Relaxed point defects in BaInYTe4 (Pnma)

Each is one defect in a periodic cell, named by the atoms that it adds and removes. Nearby atoms may have rearranged, and its site needn't be the most stable one. Unless it was free, the lattice is the bulk crystal's, which may come from another functional.

One Te vacancy (Ba12In12Te47Y12, charge +2), relaxed in r2SCAN+rVV10:
83
Lattice="0 -13.3425 0 -13.5348 0 0 0 0 -15.9646" pbc="T T T"
Te -5.099 -12.228 -15.559
Te -5.088 -7.778 -15.556
Te -5.085 -3.342 -15.557
Te -1.206 -12.233 -14.716
Te -1.2 -7.795 -14.63
Te -1.198 -3.329 -14.629
In -7.777 -12.228 -14.458
In -7.763 -7.768 -14.439
In -7.759 -3.346 -14.438
Y -12.662 -10.023 -14.244
Y -12.672 -5.56 -14.185
Y -12.662 -1.099 -14.242
Te -10.657 -7.784 -13.453
Te -10.656 -3.339 -13.453
Te -10.647 -12.232 -13.449
Ba -3.529 -10.002 -13.314
Ba -3.528 -5.561 -13.265
Ba -3.526 -1.12 -13.315
Te -7.11 -10 -12.597
Te -7.125 -5.556 -12.567
Te -7.114 -1.114 -12.596
Te -0.276 -10.073 -11.336
Te -0.35 -5.563 -11.343
Te -0.269 -1.054 -11.333
Ba -10.249 -9.964 -10.751
Ba -10.238 -1.16 -10.756
Ba -10.301 -5.562 -10.674
Te -4.049 -12.232 -10.602
Te -3.889 -7.82 -10.493
Te -3.887 -3.3 -10.493
In -1.351 -12.23 -9.702
Y -6.001 -9.968 -9.748
Y -5.896 -5.56 -9.75
Y -6 -1.152 -9.748
In -1.027 -7.801 -9.514
In -1.022 -3.324 -9.515
Te -8.128 -12.231 -9.217
Te -8.004 -7.749 -9.234
Te -8.004 -3.371 -9.233
Te -11.867 -7.854 -8.409
Te -11.864 -3.27 -8.408
Te -1.521 -10.13 -7.58
Te -1.514 -0.986 -7.58
Te -1.612 -5.559 -7.539
Te -5.539 -10.019 -6.754
Te -5.539 -1.102 -6.753
Te -5.531 -5.561 -6.731
In -12.425 -5.562 -6.543
Y -7.61 -12.231 -6.222
In -12.537 -9.799 -6.185
Y -7.597 -7.778 -6.219
Y -7.595 -3.344 -6.218
In -12.535 -1.323 -6.185
Te -9.66 -10.016 -5.484
Te -9.633 -5.56 -5.455
Te -9.661 -1.103 -5.486
Ba -3.272 -12.231 -5.271
Ba -3.243 -7.798 -5.316
Ba -3.241 -3.32 -5.316
Te -13.1 -12.231 -4.644
Te -13.212 -7.65 -4.525
Te -13.213 -3.467 -4.524
Te -6.419 -12.235 -3.407
Te -6.406 -7.794 -3.407
Te -6.407 -3.33 -3.405
Ba -10.003 -12.231 -2.656
Ba -10.021 -7.772 -2.666
Ba -10.022 -3.347 -2.666
Te -2.869 -10.008 -2.544
Te -2.893 -5.56 -2.543
Te -2.869 -1.11 -2.544
Y -0.85 -12.232 -1.772
Y -0.906 -7.781 -1.677
Y -0.907 -3.34 -1.678
In -5.751 -5.563 -1.551
In -5.757 -10.009 -1.548
In -5.755 -1.114 -1.546
Te -12.339 -9.997 -1.292
Te -12.34 -1.123 -1.291
Te -12.351 -5.561 -1.229
Te -8.433 -9.995 -0.426
Te -8.426 -5.561 -0.428
Te -8.432 -1.126 -0.425

One Ba vacancy (Ba11In12Te48Y12, charge -2), relaxed in r2SCAN+rVV10:
83
Lattice="0 -13.3425 0 -13.5348 0 0 0 0 -15.9646" pbc="T T T"
Te -5.115 -12.231 -15.513
Te -5.11 -7.773 -15.521
Te -5.109 -3.349 -15.522
Te -1.217 -12.234 -14.775
Te -1.214 -7.777 -14.695
Te -1.216 -3.348 -14.696
In -7.788 -12.229 -14.423
In -7.788 -7.782 -14.426
In -7.791 -3.332 -14.428
Y -12.697 -10.02 -14.227
Y -12.703 -5.562 -14.169
Y -12.699 -1.105 -14.227
Te -10.671 -12.235 -13.451
Te -10.68 -7.788 -13.436
Te -10.68 -3.335 -13.435
Ba -3.514 -10.013 -13.292
Ba -3.527 -5.562 -13.269
Ba -3.511 -1.111 -13.291
Te -7.135 -10.002 -12.564
Te -7.154 -5.555 -12.565
Te -7.137 -1.112 -12.563
Te -0.352 -10.024 -11.408
Te -0.355 -1.114 -11.411
Te -0.382 -5.564 -11.321
Ba -10.285 -10.006 -10.677
Ba -10.291 -5.564 -10.67
Ba -10.287 -1.115 -10.675
Te -3.913 -12.232 -10.554
Te -3.912 -7.789 -10.529
Te -3.91 -3.334 -10.528
Y -5.919 -10.012 -9.708
Y -5.912 -5.56 -9.736
Y -5.918 -1.108 -9.71
In -1.026 -12.239 -9.52
In -1.019 -7.843 -9.453
In -1.018 -3.283 -9.447
Te -7.984 -7.774 -9.258
Te -7.986 -3.347 -9.258
Te -7.993 -12.231 -9.237
Te -11.851 -12.23 -8.458
Te -11.841 -7.778 -8.409
Te -11.837 -3.349 -8.411
Te -1.665 -10.033 -7.582
Te -1.662 -1.089 -7.574
Te -1.67 -5.56 -7.507
Te -5.521 -10.037 -6.723
Te -5.515 -5.561 -6.72
Te -5.518 -1.082 -6.726
In -12.523 -10.021 -6.454
In -12.514 -1.09 -6.454
In -12.509 -5.556 -6.436
Y -7.535 -12.23 -6.203
Y -7.573 -7.814 -6.244
Y -7.571 -3.308 -6.243
Te -9.613 -10.006 -5.467
Te -9.618 -5.559 -5.461
Te -9.612 -1.112 -5.468
Ba -3.249 -7.916 -5.277
Ba -3.25 -3.205 -5.279
Te -13.088 -12.225 -4.613
Te -13.168 -7.783 -4.583
Te -13.167 -3.324 -4.583
Te -6.478 -12.236 -3.352
Te -6.417 -7.783 -3.394
Te -6.413 -3.347 -3.391
Ba -10.024 -12.23 -2.691
Ba -10.024 -7.791 -2.708
Ba -10.026 -3.327 -2.708
Te -2.871 -5.557 -2.564
Te -2.887 -9.987 -2.462
Te -2.886 -1.13 -2.468
Y -0.918 -12.23 -1.89
Y -0.868 -7.785 -1.756
Y -0.865 -3.33 -1.759
In -5.731 -10.029 -1.571
In -5.728 -1.102 -1.566
In -5.734 -5.567 -1.543
Te -12.338 -10.01 -1.281
Te -12.337 -1.104 -1.28
Te -12.317 -5.559 -1.23
Te -8.421 -9.988 -0.425
Te -8.432 -5.562 -0.446
Te -8.421 -1.135 -0.425

One Y vacancy (Ba12In12Te48Y11, charge -3), relaxed in r2SCAN+rVV10:
83
Lattice="0 -13.3425 0 -13.5348 0 0 0 0 -15.9646" pbc="T T T"
Te -5.089 -7.812 -15.562
Te -5.088 -3.304 -15.563
Te -5.082 -12.229 -15.452
Te -1.222 -12.233 -14.722
Te -1.223 -7.79 -14.714
Te -1.223 -3.332 -14.713
In -7.775 -12.227 -14.389
In -7.76 -7.806 -14.439
In -7.758 -3.306 -14.44
Y -12.693 -10.011 -14.202
Y -12.701 -5.561 -14.188
Y -12.694 -1.111 -14.201
Te -10.689 -12.232 -13.427
Te -10.679 -7.787 -13.434
Te -10.679 -3.336 -13.437
Ba -3.537 -5.56 -13.304
Ba -3.522 -10.008 -13.246
Ba -3.522 -1.114 -13.245
Te -7.134 -9.976 -12.56
Te -7.122 -5.555 -12.584
Te -7.135 -1.135 -12.561
Te -0.362 -10.015 -11.375
Te -0.397 -5.565 -11.391
Te -0.362 -1.119 -11.375
Ba -10.279 -5.56 -10.693
Ba -10.251 -10.028 -10.646
Ba -10.25 -1.093 -10.648
Te -3.861 -12.232 -10.477
Te -3.908 -7.786 -10.528
Te -3.909 -3.333 -10.528
Y -5.917 -5.558 -9.728
Y -5.945 -10.054 -9.649
Y -5.945 -1.065 -9.649
In -0.988 -12.236 -9.468
In -1.041 -7.791 -9.508
In -1.045 -3.337 -9.505
Te -7.969 -12.231 -9.28
Te -7.986 -7.766 -9.257
Te -7.988 -3.352 -9.254
Te -11.871 -7.751 -8.466
Te -11.873 -3.368 -8.464
Te -11.832 -12.233 -8.418
Te -1.569 -9.989 -7.5
Te -1.655 -5.559 -7.54
Te -1.569 -1.131 -7.499
Te -5.548 -9.978 -6.709
Te -5.583 -5.561 -6.719
Te -5.541 -1.144 -6.711
In -12.465 -5.557 -6.456
In -12.387 -9.97 -6.395
In -12.389 -1.148 -6.395
Y -7.611 -7.855 -6.234
Y -7.611 -3.26 -6.232
Te -9.658 -9.978 -5.465
Te -9.627 -5.558 -5.456
Te -9.657 -1.134 -5.465
Ba -3.352 -12.23 -5.353
Ba -3.296 -7.788 -5.313
Ba -3.3 -3.333 -5.31
Te -13.215 -12.227 -4.606
Te -13.232 -7.732 -4.585
Te -13.232 -3.375 -4.581
Te -6.379 -12.233 -3.455
Te -6.429 -7.791 -3.375
Te -6.431 -3.328 -3.374
Ba -9.962 -12.229 -2.863
Ba -10.04 -7.788 -2.719
Ba -10.039 -3.329 -2.72
Te -2.858 -10.009 -2.534
Te -2.878 -5.559 -2.52
Te -2.858 -1.107 -2.534
Y -0.838 -12.231 -1.801
Y -0.845 -7.795 -1.777
Y -0.845 -3.32 -1.776
In -5.784 -10.112 -1.595
In -5.784 -1.01 -1.592
In -5.746 -5.562 -1.548
Te -12.305 -10.018 -1.26
Te -12.302 -1.099 -1.257
Te -12.328 -5.558 -1.237
Te -8.449 -10.031 -0.424
Te -8.425 -5.561 -0.415
Te -8.45 -1.09 -0.422

One In vacancy (Ba12In11Te48Y12, charge -3), relaxed in r2SCAN+rVV10:
83
Lattice="0 -13.3425 0 -13.5348 0 0 0 0 -15.9646" pbc="T T T"
Te -5.277 -12.234 -15.487
Te -5.083 -7.746 -15.55
Te -5.081 -3.373 -15.548
Te -1.264 -12.233 -14.751
Te -1.217 -7.797 -14.701
Te -1.218 -3.328 -14.701
In -7.757 -7.883 -14.396
In -7.752 -3.232 -14.392
Y -12.683 -10.071 -14.193
Y -12.698 -5.562 -14.202
Y -12.684 -1.053 -14.191
Te -10.743 -12.233 -13.404
Te -10.707 -7.787 -13.428
Te -10.704 -3.339 -13.431
Ba -3.597 -10.039 -13.343
Ba -3.517 -5.562 -13.286
Ba -3.595 -1.084 -13.341
Te -7.122 -10.043 -12.569
Te -7.145 -5.558 -12.581
Te -7.115 -1.074 -12.566
Te -0.411 -10.001 -11.376
Te -0.371 -5.57 -11.369
Te -0.41 -1.135 -11.375
Ba -10.242 -10.028 -10.746
Ba -10.279 -5.56 -10.698
Ba -10.238 -1.095 -10.748
Te -3.905 -12.232 -10.508
Te -3.903 -7.773 -10.52
Te -3.902 -3.349 -10.52
Y -5.968 -9.982 -9.833
Y -5.959 -5.56 -9.776
Y -5.965 -1.139 -9.828
In -1.039 -12.239 -9.546
In -1.06 -7.799 -9.522
In -1.058 -3.336 -9.521
Te -7.99 -12.232 -9.219
Te -8.016 -7.766 -9.195
Te -8.015 -3.353 -9.195
Te -11.868 -12.232 -8.451
Te -11.882 -7.795 -8.449
Te -11.882 -3.324 -8.445
Te -1.645 -10.018 -7.519
Te -1.643 -5.559 -7.527
Te -1.645 -1.105 -7.517
Te -5.521 -10.006 -6.773
Te -5.51 -5.56 -6.758
Te -5.52 -1.114 -6.77
In -12.472 -10.007 -6.451
In -12.474 -5.555 -6.457
In -12.472 -1.099 -6.448
Y -7.582 -12.23 -6.212
Y -7.559 -7.791 -6.194
Y -7.56 -3.327 -6.195
Te -9.593 -5.558 -5.476
Te -9.606 -10.01 -5.43
Te -9.607 -1.107 -5.426
Ba -3.251 -12.23 -5.278
Ba -3.233 -7.789 -5.284
Ba -3.235 -3.33 -5.282
Te -13.115 -12.221 -4.586
Te -13.147 -7.773 -4.594
Te -13.143 -3.335 -4.594
Te -6.394 -12.237 -3.41
Te -6.344 -7.812 -3.4
Te -6.347 -3.316 -3.4
Ba -9.984 -7.753 -2.675
Ba -9.982 -3.363 -2.672
Ba -9.932 -12.229 -2.561
Te -2.854 -10.007 -2.543
Te -2.85 -5.557 -2.539
Te -2.855 -1.109 -2.542
Y -0.845 -12.23 -1.783
Y -0.854 -7.795 -1.759
Y -0.853 -3.32 -1.759
In -5.813 -5.564 -1.557
In -5.825 -10.093 -1.403
In -5.825 -1.034 -1.402
Te -12.325 -9.999 -1.261
Te -12.331 -5.557 -1.255
Te -12.323 -1.115 -1.261
Te -8.505 -9.906 -0.449
Te -8.442 -5.563 -0.372
Te -8.505 -1.215 -0.446

One interstitial Te atom (Ba12In12Te49Y12, charge -2), loosely relaxed in r2SCAN+rVV10:
85
Lattice="0 -13.3425 0 -13.5348 0 0 0 0 -15.9646" pbc="T T T"
Te -5.168 -12.18 -15.602
Te -5.173 -7.846 -15.613
Te -5.104 -3.348 -15.634
Te -1.226 -12.203 -14.76
Te -1.219 -7.824 -14.783
Te -1.238 -3.347 -14.753
In -7.878 -12.224 -14.483
In -7.879 -7.806 -14.477
In -7.782 -3.359 -14.468
Y -12.723 -10.014 -14.2
Y -12.714 -5.562 -14.234
Y -12.719 -1.12 -14.22
Ba -3.514 -5.698 -13.5
Te -10.7 -3.345 -13.471
Ba -3.533 -1.011 -13.501
Te -10.741 -12.224 -13.436
Te -10.749 -7.799 -13.441
Ba -3.536 -10.002 -13.302
Te -7.201 -5.662 -12.652
Te -7.245 -1.029 -12.664
Te -7.133 -10.017 -12.607
Te -4.829 -3.372 -11.665
Te -0.402 -10.017 -11.387
Te -0.43 -5.569 -11.432
Te -0.45 -1.139 -11.428
Ba -10.272 -9.99 -10.701
Ba -10.294 -5.569 -10.724
Ba -10.317 -1.113 -10.701
Te -3.916 -12.239 -10.576
Te -3.908 -7.734 -10.551
Y -5.937 -9.992 -9.8
Y -5.9 -1.164 -9.81
Y -5.86 -5.423 -9.749
In -1.07 -12.279 -9.525
In -1.049 -7.782 -9.521
In -0.819 -3.38 -9.525
Te -7.992 -12.238 -9.286
Te -7.954 -7.725 -9.294
Te -8.036 -3.325 -9.229
Te -3.691 -3.003 -8.934
Te -11.877 -12.196 -8.502
Te -11.863 -7.809 -8.46
Te -11.735 -3.374 -8.396
Te -1.692 -10.018 -7.565
Te -1.549 -5.643 -7.457
Te -1.524 -1.107 -7.392
Te -5.549 -10.006 -6.785
Te -5.587 -5.608 -6.692
Te -5.622 -1.045 -6.684
In -12.527 -10.026 -6.509
In -12.442 -5.61 -6.408
In -12.387 -1.069 -6.396
Y -7.64 -12.193 -6.278
Y -7.635 -7.812 -6.28
Y -7.618 -3.335 -6.255
Te -9.651 -10.007 -5.472
Te -9.62 -5.577 -5.446
Te -9.598 -1.096 -5.432
Ba -3.264 -12.228 -5.3
Ba -3.26 -7.797 -5.31
Ba -3.265 -3.342 -5.309
Te -13.168 -12.163 -4.559
Te -13.145 -7.841 -4.596
Te -13.165 -3.368 -4.586
Te -6.433 -12.207 -3.436
Te -6.442 -7.813 -3.449
Te -6.461 -3.337 -3.44
Ba -10.052 -12.228 -2.715
Ba -10.036 -7.8 -2.714
Ba -10.051 -3.339 -2.706
Te -2.881 -10.005 -2.56
Te -2.871 -5.579 -2.556
Te -2.874 -1.108 -2.553
Y -0.852 -12.213 -1.804
Y -0.845 -7.803 -1.818
Y -0.856 -3.349 -1.807
In -5.809 -10.009 -1.601
In -5.786 -5.572 -1.6
In -5.772 -1.112 -1.59
Te -12.33 -5.576 -1.281
Te -12.342 -1.108 -1.271
Te -12.318 -10.006 -1.246
Te -8.493 -10.017 -0.455
Te -8.476 -5.578 -0.502
Te -8.464 -1.109 -0.502

One interstitial Ba atom (Ba13In12Te48Y12, charge +2), loosely relaxed in r2SCAN+rVV10:
85
Lattice="0 -13.3425 0 -13.5348 0 0 0 0 -15.9646" pbc="T T T"
Te -4.718 -3.305 -15.74
Te -5.133 -12.237 -15.565
Te -5.114 -7.742 -15.552
Ba -10.218 -3.143 -15.408
Te -1.355 -12.13 -14.745
Te -1.318 -7.834 -14.735
Te -1.251 -3.329 -14.722
In -7.873 -12.253 -14.593
In -7.821 -7.899 -14.501
Y -12.727 -9.996 -14.168
In -6.913 -3.604 -14.217
Y -12.919 -5.67 -14.01
Y -12.992 -0.961 -13.996
Te -10.715 -12.293 -13.465
Te -10.69 -7.741 -13.45
Ba -3.623 -9.994 -13.258
Ba -3.582 -1.075 -13.26
Ba -3.52 -5.594 -13.222
Te -7.341 -1.233 -12.706
Te -7.217 -10.086 -12.64
Te -11.507 -3.33 -12.565
Te -7.187 -5.737 -12.496
Te -0.423 -10.008 -11.37
Te -0.53 -5.661 -11.232
Te -0.566 -0.999 -11.233
Ba -10.336 -9.999 -10.685
Te -3.997 -12.22 -10.528
Te -3.958 -7.809 -10.492
Ba -10.345 -5.638 -10.494
Te -3.959 -3.332 -10.543
Ba -10.371 -1.034 -10.487
Y -5.982 -10.003 -9.791
Y -5.987 -1.121 -9.789
Y -5.906 -5.567 -9.671
In -1.148 -12.154 -9.441
In -1.113 -7.84 -9.445
In -1.096 -3.329 -9.441
Te -8.016 -12.224 -9.304
Te -8.003 -7.789 -9.269
Te -8.011 -3.352 -9.289
Te -11.952 -12.163 -8.387
Te -11.932 -7.814 -8.371
Te -11.93 -3.323 -8.361
Te -1.673 -9.98 -7.479
Te -1.703 -5.544 -7.492
Te -1.702 -1.089 -7.492
Te -5.52 -9.969 -6.807
Te -5.53 -1.07 -6.798
Te -5.531 -5.545 -6.695
In -12.54 -1.074 -6.462
In -12.474 -9.982 -6.409
In -12.538 -5.544 -6.443
Y -7.576 -12.173 -6.3
Y -7.584 -7.776 -6.273
Y -7.561 -3.297 -6.306
Te -9.603 -5.552 -5.562
Te -9.603 -1.05 -5.604
Te -9.599 -9.959 -5.483
Ba -3.25 -12.187 -5.3
Ba -3.248 -7.772 -5.279
Ba -3.238 -3.301 -5.303
Te -13.159 -12.206 -4.575
Te -13.125 -7.74 -4.556
Te -13.157 -3.297 -4.568
Te -6.327 -12.112 -3.504
Te -6.328 -3.304 -3.452
Te -6.376 -7.791 -3.432
Ba -9.98 -3.28 -3.038
Ba -10.02 -12.171 -2.806
Ba -9.978 -7.707 -2.711
Te -2.731 -5.544 -2.587
Te -2.75 -1.063 -2.582
Te -2.822 -9.956 -2.51
Y -0.797 -12.143 -1.769
Y -0.767 -7.768 -1.754
In -5.573 -0.973 -1.76
In -5.555 -5.593 -1.718
Y -0.771 -3.296 -1.743
In -5.681 -9.981 -1.534
Te -12.255 -9.967 -1.212
Te -12.208 -5.488 -1.1
Te -12.276 -1.045 -1.128
Te -8.248 -0.961 -0.778
Te -8.419 -9.986 -0.54
Te -8.196 -5.482 -0.476

One interstitial Y atom (Ba12In12Te48Y13, charge +3), loosely relaxed in r2SCAN+rVV10:
85
Lattice="0 -13.3425 0 -13.5348 0 0 0 0 -15.9646" pbc="T T T"
Te -5.136 -12.243 -15.529
Te -5.141 -7.766 -15.533
In -8.29 -3.336 -15.148
Te -5.413 -3.332 -15.074
Te -1.196 -12.225 -14.71
Te -1.198 -7.793 -14.719
Te -1.245 -3.336 -14.695
In -7.875 -12.037 -14.55
In -7.883 -7.973 -14.556
Y -12.674 -10.007 -14.22
Y -12.684 -5.578 -14.235
Y -12.681 -1.097 -14.229
Te -10.647 -12.234 -13.469
Te -10.645 -7.784 -13.466
Te -10.525 -3.341 -13.386
Ba -3.504 -10.006 -13.3
Ba -3.425 -5.661 -13.24
Ba -3.433 -1.012 -13.243
Te -7.127 -10.004 -12.607
Te -7.102 -6.102 -12.403
Te -7.105 -0.573 -12.406
Y -6.598 -3.342 -12.203
Te -0.321 -10.014 -11.389
Te -0.288 -5.554 -11.392
Te -0.295 -1.139 -11.385
Ba -10.286 -10.008 -10.673
Ba -10.251 -5.622 -10.615
Te -4.061 -3.333 -10.596
Ba -10.262 -1.049 -10.61
Te -3.81 -12.16 -10.488
Te -3.804 -7.856 -10.488
Y -5.906 -10.006 -9.731
Y -5.826 -5.797 -9.578
Y -5.829 -0.868 -9.57
In -0.965 -12.22 -9.502
In -0.96 -7.807 -9.505
In -0.702 -3.345 -9.513
Te -7.839 -3.334 -9.339
Te -8.004 -12.156 -9.14
Te -8.002 -7.854 -9.138
Te -11.854 -12.24 -8.386
Te -11.85 -7.778 -8.389
Te -11.675 -3.337 -8.334
Te -1.644 -5.494 -7.647
Te -1.646 -1.176 -7.647
Te -1.626 -10.008 -7.548
Te -5.507 -10.007 -6.728
Te -5.547 -5.553 -6.618
Te -5.546 -1.124 -6.613
In -12.502 -10.005 -6.443
In -12.521 -5.558 -6.436
In -12.526 -1.105 -6.432
Y -7.596 -12.204 -6.179
Y -7.598 -7.814 -6.176
Y -7.599 -3.337 -6.199
Te -9.65 -10.009 -5.485
Te -9.606 -5.563 -5.492
Te -9.606 -1.109 -5.494
Ba -3.226 -12.238 -5.317
Ba -3.224 -7.779 -5.318
Ba -3.207 -3.337 -5.294
Te -13.211 -12.243 -4.603
Te -13.209 -7.762 -4.609
Te -13.177 -3.33 -4.594
Te -6.388 -12.15 -3.411
Te -6.385 -7.873 -3.409
Te -6.355 -3.339 -3.302
Ba -10.109 -12.214 -2.809
Ba -10.113 -7.801 -2.81
Ba -10.065 -3.335 -2.809
Te -2.832 -10.007 -2.541
Te -2.871 -5.545 -2.487
Te -2.87 -1.129 -2.484
Y -0.829 -12.235 -1.754
Y -0.83 -7.78 -1.76
In -5.7 -5.703 -1.672
Y -0.83 -3.338 -1.74
In -5.697 -0.976 -1.671
In -5.617 -10.011 -1.51
Te -12.315 -10.007 -1.268
Te -12.296 -5.544 -1.265
Te -12.296 -1.128 -1.259
Te -8.418 -10.008 -0.6
Te -8.422 -5.702 -0.617
Te -8.417 -0.973 -0.619

One interstitial In atom (Ba12In13Te48Y12, charge +3), loosely relaxed in r2SCAN+rVV10:
85
Lattice="0 -13.3425 0 -13.5348 0 0 0 0 -15.9646" pbc="T T T"
Te -5.134 -12.243 -15.518
Te -5.138 -7.772 -15.516
Te -5.302 -3.338 -15.253
In -8.242 -3.346 -15.095
Te -1.172 -12.214 -14.691
Te -1.174 -7.801 -14.699
Te -1.225 -3.336 -14.694
In -7.869 -12.065 -14.567
In -7.876 -7.952 -14.57
Y -12.64 -10.005 -14.195
Y -12.663 -5.565 -14.227
Y -12.66 -1.108 -14.224
Te -10.613 -12.245 -13.44
Te -10.614 -7.77 -13.432
Te -10.561 -3.338 -13.415
Ba -3.488 -10.008 -13.268
Ba -3.412 -5.664 -13.267
Ba -3.415 -1.009 -13.267
Te -7.12 -10.003 -12.591
In -6.219 -3.329 -12.504
Te -7.17 -5.859 -12.395
Te -7.157 -0.797 -12.386
Te -0.318 -10.013 -11.374
Te -0.286 -5.554 -11.383
Te -0.289 -1.134 -11.378
Ba -10.288 -10.009 -10.633
Ba -10.271 -5.569 -10.587
Te -4.004 -3.338 -10.635
Ba -10.265 -1.094 -10.59
Te -3.845 -12.209 -10.494
Te -3.847 -7.803 -10.498
Y -5.888 -10.005 -9.714
Y -5.879 -5.66 -9.601
Y -5.872 -1.009 -9.591
In -1.007 -12.221 -9.501
In -1.005 -7.805 -9.502
In -0.673 -3.344 -9.509
Te -7.983 -12.182 -9.184
Te -7.988 -7.832 -9.191
Te -7.889 -3.332 -9.233
Te -11.881 -12.249 -8.379
Te -11.879 -7.765 -8.382
Te -11.689 -3.333 -8.289
Te -1.666 -5.491 -7.645
Te -1.67 -1.179 -7.641
Te -1.663 -10.008 -7.548
Te -5.536 -10.009 -6.715
Te -5.553 -5.558 -6.62
Te -5.557 -1.115 -6.607
In -12.527 -10.003 -6.455
In -12.55 -5.57 -6.412
In -12.558 -1.089 -6.403
Y -7.621 -12.216 -6.209
Y -7.619 -7.801 -6.213
Y -7.616 -3.34 -6.184
Te -9.667 -10.008 -5.507
Te -9.626 -5.572 -5.467
Te -9.626 -1.103 -5.469
Ba -3.238 -12.235 -5.31
Ba -3.241 -7.782 -5.316
Ba -3.226 -3.337 -5.28
Te -13.234 -12.223 -4.589
Te -13.234 -7.777 -4.596
Te -13.205 -3.329 -4.582
Te -6.409 -12.147 -3.415
Te -6.403 -7.879 -3.42
Te -6.368 -3.344 -3.284
Ba -10.113 -12.211 -2.807
Ba -10.118 -7.81 -2.812
Ba -10.069 -3.335 -2.791
Te -2.849 -10.008 -2.523
Te -2.87 -5.555 -2.486
Te -2.87 -1.12 -2.481
Y -0.839 -12.23 -1.739
Y -0.836 -7.786 -1.744
In -5.698 -5.724 -1.686
Y -0.838 -3.338 -1.735
In -5.698 -0.965 -1.685
In -5.634 -10.011 -1.513
Te -12.315 -10.008 -1.25
Te -12.303 -5.551 -1.264
Te -12.306 -1.121 -1.261
Te -8.423 -10.01 -0.584
Te -8.418 -5.705 -0.603
Te -8.409 -0.98 -0.597

One interstitial In atom (Ba12In13Te48Y12, charge +1), loosely relaxed in r2SCAN+rVV10:
85
Lattice="0 -13.3425 0 -13.5348 0 0 0 0 -15.9646" pbc="T T T"
Te -4.773 -3.331 -15.669
Te -5.142 -12.252 -15.514
Te -5.141 -7.76 -15.515
In -8.859 -3.336 -15.095
Te -1.219 -12.189 -14.7
Te -1.22 -7.827 -14.707
Te -1.146 -3.335 -14.643
In -7.834 -12.136 -14.463
In -7.834 -7.879 -14.466
Y -12.647 -10.006 -14.175
Y -12.718 -5.614 -14.195
Y -12.72 -1.056 -14.189
In -6.652 -3.334 -13.621
Te -10.615 -12.247 -13.393
Te -10.613 -7.77 -13.395
Ba -3.52 -10.009 -13.257
Ba -3.414 -5.606 -13.216
Te -10.905 -3.336 -13.203
Ba -3.416 -1.066 -13.213
Te -7.11 -10.005 -12.543
Te -6.941 -5.795 -12.397
Te -6.952 -0.874 -12.392
Te -0.296 -10.014 -11.368
Te -0.297 -5.596 -11.341
Te -0.305 -1.088 -11.338
Ba -10.238 -10.008 -10.611
Ba -10.202 -5.582 -10.581
Ba -10.207 -1.092 -10.577
Te -3.813 -12.195 -10.458
Te -3.812 -7.821 -10.465
Te -3.836 -3.337 -10.508
Y -5.86 -10.006 -9.695
Y -5.781 -5.584 -9.602
Y -5.782 -1.086 -9.6
In -0.985 -12.22 -9.49
In -0.98 -7.808 -9.497
In -0.969 -3.341 -9.515
Te -7.913 -12.222 -9.197
Te -7.913 -7.789 -9.204
Te -7.869 -3.336 -9.235
Te -11.845 -12.235 -8.383
Te -11.842 -7.782 -8.387
Te -11.835 -3.339 -8.388
Te -1.66 -5.552 -7.556
Te -1.66 -1.122 -7.55
Te -1.631 -10.007 -7.531
Te -5.522 -10.008 -6.683
Te -5.528 -5.561 -6.612
Te -5.53 -1.116 -6.61
In -12.496 -10.005 -6.444
In -12.524 -5.552 -6.432
In -12.525 -1.118 -6.429
Y -7.587 -12.228 -6.194
Y -7.588 -7.791 -6.199
Y -7.611 -3.339 -6.216
Te -9.622 -10.008 -5.509
Te -9.628 -5.571 -5.492
Te -9.629 -1.102 -5.495
Ba -3.231 -12.22 -5.282
Ba -3.228 -7.796 -5.282
Ba -3.213 -3.337 -5.271
Te -13.193 -12.226 -4.587
Te -13.187 -7.782 -4.588
Te -13.181 -3.332 -4.567
Te -6.415 -12.216 -3.367
Te -6.417 -7.802 -3.368
Te -6.409 -3.342 -3.38
Ba -10.102 -12.191 -2.792
Ba -10.098 -7.826 -2.788
Ba -10.066 -3.334 -2.811
Te -2.863 -10.007 -2.501
Te -2.848 -5.583 -2.536
Te -2.851 -1.088 -2.54
Y -0.839 -12.233 -1.752
Y -0.836 -7.787 -1.756
Y -0.875 -3.334 -1.711
In -5.724 -5.573 -1.575
In -5.731 -1.107 -1.573
In -5.71 -10.01 -1.515
Te -12.322 -10.008 -1.233
Te -12.32 -5.552 -1.246
Te -12.319 -1.118 -1.238
Te -8.494 -5.697 -0.61
Te -8.498 -0.976 -0.61
Te -8.441 -10.012 -0.476
